Relaxed point defects in Ag6SiSO8 (I41/amd)

Each is one defect in a periodic cell, named by the atoms that it adds and removes. Nearby atoms may have rearranged, and its site needn't be the most stable one. Unless it was free, the lattice is the bulk crystal's, which may come from another functional.

One interstitial Mg atom (Ag24MgO32S4Si4, charge +2), loosely relaxed in r2SCAN:
65
Lattice="-6.9337 -6.9337 0 6.9337 -6.9337 0 3.4669 -3.4669 9.0276" pbc="T T T"
Ag -1.568 -10.428 0.019
Ag -5.378 -6.906 0.017
Ag -1.546 -6.893 0.009
Ag 1.539 -3.511 0.015
Mg 3.451 -8.67 0.816
O -3.455 -5.629 0.999
O 3.459 -4.803 0.973
O 1.297 -8.667 1.134
O 5.633 -8.671 1.131
O -1.431 -8.651 1.315
O 1.428 -1.749 1.319
O 3.476 -10.341 1.922
O 3.457 -7.006 1.934
Ag -0.005 -5.195 1.945
Ag -0.005 -12.132 1.966
Si -0.013 -8.659 2.168
S 3.46 -5.532 2.248
Si 0.008 -1.74 2.167
S 3.471 -11.809 2.26
Ag -3.469 -8.662 2.444
O 2.257 -12.099 3.043
O 2.252 -5.225 3.038
O 4.668 -5.227 3.033
O -0.01 -10.016 3.085
O 0.007 -7.299 3.092
O 6.933 -7.311 3.077
O -2.259 -5.169 3.06
O -0.016 -3.094 3.098
Ag 3.476 -8.676 3.592
Ag 1.759 -14.16 4.397
Ag -1.774 -10.112 4.4
Ag -1.721 -7.227 4.425
Ag 1.713 -3.179 4.429
Ag 1.506 -10.201 4.63
Ag 5.429 -7.136 4.639
Ag 5.448 -10.25 4.684
Ag 1.496 -7.097 4.658
O 3.493 -14.241 5.728
O -3.505 -10.04 5.74
O 3.475 -10.032 5.755
O 3.44 -7.298 5.754
O 1.2 -12.174 5.938
O -1.216 -12.101 5.938
O 1.183 -5.205 6.239
O 5.706 -12.126 6.26
Ag -0.057 -8.661 6.502
Ag 6.982 -8.675 6.523
Si -3.472 -8.669 6.648
Si 3.458 -8.665 6.674
S -0.008 -12.133 6.798
Ag 3.363 -12.147 7.025
Ag 3.548 -5.191 7.019
S 6.919 -12.135 7.082
O 2.116 -15.56 7.598
O -0.026 -13.34 7.648
O 0.01 -10.919 7.639
O -2.125 -8.704 7.597
O 2.097 -8.692 7.603
O 4.825 -8.637 7.594
O 6.945 -10.963 8.024
O -0.028 -6.377 8.018
Ag 4.655 -13.991 8.965
Ag 4.675 -10.284 8.956
Ag 9.198 -10.281 8.962
Ag 2.25 -7.042 8.953

One interstitial Mg atom (Ag24MgO32S4Si4), loosely relaxed in r2SCAN:
65
Lattice="-6.9337 -6.9337 0 6.9337 -6.9337 0 3.4669 -3.4669 9.0276" pbc="T T T"
Ag 1.411 -10.379 0.014
Ag 5.518 -6.902 0.014
O 1.343 -8.659 1.344
O 5.595 -8.684 1.343
O -1.405 -8.641 1.369
O 3.456 -6.428 1.389
O -3.454 -6.269 1.369
O 3.442 -4.016 1.371
O 1.425 -1.663 1.444
O 3.556 -10.781 1.457
Ag -0.322 -11.864 1.767
Ag 0.063 -5.192 1.881
Mg 1.689 -13.697 2.131
S 3.438 -5.218 2.238
S 3.587 -11.997 2.261
Si -0.02 -8.638 2.261
Si -0.015 -1.793 2.286
Ag 3.467 -8.595 2.6
Ag -3.332 -8.887 2.707
O 2.353 -12.088 3.117
O 7.008 -7.29 3.148
O 2.234 -5.216 3.094
O 4.643 -5.201 3.105
O -2.154 -5.138 3.09
O -0.019 -10.009 3.18
O -0.012 -7.27 3.168
O 0.016 -3.123 3.216
Ag 1.694 -10.084 4.533
Ag -1.714 -7.24 4.523
Ag 1.711 -7.248 4.496
Ag 5.221 -7.235 4.501
Ag 1.788 -3.225 4.548
Ag -1.673 -10.106 4.612
Ag 5.21 -10.075 4.556
Ag 1.615 -14.318 4.817
O 3.438 -10.075 5.845
O 3.446 -7.366 5.803
O 3.524 -14.227 5.866
O -1.213 -12.165 5.86
O 1.208 -12.181 5.872
O -3.42 -10.05 5.928
O 1.165 -5.216 5.878
O 5.697 -12.122 5.955
Ag 6.874 -8.772 6.543
Ag 0.002 -8.637 6.476
S -0.006 -12.169 6.712
Si 3.498 -15.581 6.801
S 6.921 -12.152 6.781
Si 3.446 -8.707 6.756
Ag 3.322 -5.34 6.964
Ag 3.496 -12.12 7.079
O -0.032 -13.372 7.576
O 0.008 -10.954 7.564
O 0.007 -6.43 7.624
O 2.1 -15.56 7.668
O 6.971 -10.958 7.655
O 2.082 -8.684 7.673
O 4.805 -8.694 7.677
O -2.075 -8.624 7.724
Ag -2.141 -10.695 8.547
Ag 1.974 -13.713 8.882
Ag 2.046 -10.421 9.001
Ag 4.897 -10.412 9.019
Ag 2.071 -6.945 9.009
Ag 4.911 -6.868 8.976

One interstitial Mg atom (Ag24MgO32S4Si4, charge +1, atomic moments summing to 0.7 μB), loosely relaxed in r2SCAN:
65
Lattice="-6.9337 -6.9337 0 6.9337 -6.9337 0 3.4669 -3.4669 9.0276" pbc="T T T"
Ag 1.41 -10.389 0.018
Ag 5.514 -6.91 0.01
O 1.331 -8.67 1.331
O 5.621 -8.669 1.315
O -1.403 -8.639 1.356
O 3.453 -6.44 1.398
O -3.459 -6.248 1.352
O 3.444 -4.025 1.373
O 1.433 -1.661 1.428
O 3.566 -10.758 1.462
Ag -0.337 -11.851 1.793
Ag 0.062 -5.205 1.901
Mg 1.703 -13.689 2.128
S 3.436 -5.226 2.242
S 3.596 -11.982 2.254
Si -0.024 -8.639 2.26
Si -0.004 -1.786 2.279
Ag 3.454 -8.591 2.59
Ag -3.326 -8.899 2.69
O 2.362 -12.08 3.111
O 2.23 -5.218 3.096
O 4.641 -5.21 3.112
O -2.14 -5.139 3.076
O -0.027 -10.004 3.19
O -0.02 -7.28 3.179
O 7.025 -7.29 3.151
O 0.013 -3.107 3.219
Ag 1.698 -10.085 4.532
Ag -1.731 -7.235 4.524
Ag 1.705 -7.246 4.5
Ag 5.222 -7.23 4.497
Ag -1.678 -10.111 4.613
Ag 5.216 -10.082 4.56
Ag 1.774 -3.236 4.554
Ag 1.628 -14.308 4.795
O 3.449 -10.062 5.838
O 3.449 -7.362 5.798
O 3.501 -14.241 5.87
O -1.208 -12.167 5.859
O 1.215 -12.18 5.872
O -3.43 -10.049 5.918
O 1.156 -5.223 5.882
O 5.684 -12.131 5.959
Ag 0.005 -8.637 6.489
Ag 6.878 -8.765 6.562
S -0.001 -12.172 6.71
Si 3.489 -15.592 6.808
S 6.91 -12.155 6.783
Si 3.45 -8.698 6.757
Ag 3.337 -5.33 6.926
Ag 3.487 -12.116 7.067
O -0.027 -13.377 7.573
O 0.011 -10.956 7.562
O -0.006 -6.434 7.628
O 2.101 -15.586 7.695
O 6.96 -10.958 7.654
O 2.091 -8.675 7.684
O 4.803 -8.682 7.689
O -2.088 -8.633 7.734
Ag -2.117 -10.697 8.553
Ag 1.964 -13.723 8.891
Ag 2.042 -10.412 9.006
Ag 4.898 -10.413 9.017
Ag 2.07 -6.928 8.991
Ag 4.925 -6.887 8.997
